Relaxed crystal structures

Rb3Sb7 (R3m), relaxed in r2SCAN+rVV10:
{"group": "R3m", "cell": {"a": 10.966, "c": 13.266}, "sites": [["Rb", "9b", 0.8373, 0.1627, 0.088], ["Sb", "3a", 0, 0, 0.5834], ["Sb", "9b", 0.1318, 0.8682, 0.4885], ["Sb", "9b", 0.0889, 0.9111, 0.2906]]}

Rb3Sb7 (R-3), relaxed in r2SCAN+rVV10:
{"group": "R-3", "cell": {"a": 10.379, "c": 29.289}, "sites": [["Rb", "18f", 0.4018, -0.0048, 0.2607], ["Sb", "6c", 0, 0, 0.3222], ["Sb", "18f", 0.2417, 0.2432, 0.2788], ["Sb", "18f", 0.1644, 0.1588, 0.1891]]}

RbSb (P3121), relaxed in r2SCAN+rVV10:
{"group": "P3_121", "cell": {"a": 6.91, "c": 6.361}, "sites": [["Rb", "3b", 0.4137, 0, "5/6"], ["Sb", "3a", 0.1632, 0, "1/3"]]}

Rb3Sb7 (R3c), relaxed in r2SCAN+rVV10:
{"group": "R3c", "cell": {"a": 14.087, "c": 14.698}, "sites": [["Rb", "18b", 0.3244, 0.0615, 0.285], ["Sb", "6a", 0, 0, 0.3264], ["Sb", "18b", 0.1562, 0.1923, 0.2372], ["Sb", "18b", 0.1151, 0.1237, 0.0588]]}
